BaVBr6 (R-3)

BaVBr6 was built from BaVF6 (R-3; itself a constructed crystal) by replacing F by Br.

VASP relaxed the cell in PBEsol, with PBE PAW potentials (V_sv, Br, Ba_sv_GW), a 520 eV cutoff, Gaussian smearing of 0.1 eV. That geometry also served for LDA+U (GPAW; U = 3.25 eV on V 3d) and r2SCAN (Quantum ESPRESSO).

Computing times, on virtual CPUs of a shared Intel Xeon server
Method | k-points | One run
PBEsol (VASP) | 7×7×7 | not given
LDA+U (GPAW) | 7×7×7 | 3.8 min on 4 CPUs
r2SCAN (Quantum ESPRESSO) | 7×7×7 | not given
HSE06 (VASP) | 4×4×4 | not given
PBEsol+DMFT (w2dynamics) | 6×6×6 | not given
One run is the wall time to compute the 8-atom cell from scratch, at fixed geometry with those k-points, plus any analysis of its bands, orbitals and charges, which differs between methods. DMFT's k-points and times are for primitive cells, which can have fewer atoms, and one run covers its bands and all the iterations of its loop.

A machine-learned potential finds that this structure, once disturbed, distorts and gains at least 39 meV per atom. The formation energy's elemental references include the Br2 molecule. The spins were started parallel, and another order may lie lower.

The crystal is trigonal (R-3). Its primitive cell in JSON:
{"lattice_angstrom": [[4.7947, 2.7682, 2.794], [-4.7947, 2.7682, 2.794], [0.0, -5.5365, 2.794]], "species": ["Br", "Br", "Br", "Br", "Br", "Br", "V", "Ba"], "fractional": [[0.7264, 0.8466, 0.4433], [0.2736, 0.1534, 0.5567], [0.4433, 0.7264, 0.8466], [0.5567, 0.2736, 0.1534], [0.8466, 0.4433, 0.7264], [0.1534, 0.5567, 0.2736], [0.5, 0.5, 0.5], [0.0, 0.0, 0.0]]}

Property | Method and value
Band gap (eV) | PBEsol gives 0.00, LDA+U gives 0.73, r2SCAN gives 0.30
Formation energy (eV/atom) | PBEsol gives −1.428
Spin moment per atom (μB) | PBEsol gives 0.12, LDA+U gives 0.13, r2SCAN gives 0.12
Volume per atom (Å³) | PBEsol gives 27.81

It has no band gap in PBEsol, and the states at the Fermi level are mainly V d. GAM in the program VASP disagrees on the volume per atom, giving 33.50 Å³. Dynamical mean-field theory (PBEsol+DMFT in w2dynamics; U = 5.8 eV and J = 0.64 eV on V d; a static U of 3 eV on Br p) describes the paramagnet at 600 K. Such results depend on U and J, and some true Mott insulators stay metals. The paramagnet is a metal whose quasiparticles are damped, so its mass enhancement is rough. It has a mass enhancement of 3.0 and unscreened d moments of up to 1.2 μB.